Relaxed surfaces of BaSbThS (P4/nmm)

Miller indices refer to the conventional cell with roughly a = 4.5 Å, c = 12.9 Å. A slab's termination, or an adsorbate's site, needn't be the most stable one. Unless it was free, the lattice is the bulk crystal's, which may come from another functional.

A (001) slab with Ba2S2 beyond the crystal's formula (4 Ba, 4 S, 2 Sb and 2 Th atoms), relaxed in r2SCAN+rVV10:
12
Lattice="4.4922 0 0 0 4.4922 0 0 0 31.9032" pbc="T T F"
S 3.369 3.369 8.011
Ba 1.123 1.123 8.082
Ba 3.369 3.369 11.145
S 1.123 1.123 11.305
Th 1.123 1.123 14.26
Sb 3.369 3.369 14.456
Sb 1.123 1.123 17.447
Th 3.369 3.369 17.643
S 3.369 3.369 20.599
Ba 1.123 1.123 20.758
Ba 3.369 3.369 23.821
S 1.123 1.123 23.892

A (001) slab (2 Ba, 2 S, 2 Sb and 2 Th atoms), relaxed in r2SCAN+rVV10:
8
Lattice="4.4922 0 0 0 4.4922 0 0 0 25.446" pbc="T T F"
Ba 3.369 3.369 7.95
S 1.123 1.123 8.137
Th 1.123 1.123 11.049
Sb 3.369 3.369 11.203
Sb 1.123 1.123 14.243
Th 3.369 3.369 14.397
S 3.369 3.369 17.309
Ba 1.123 1.123 17.496
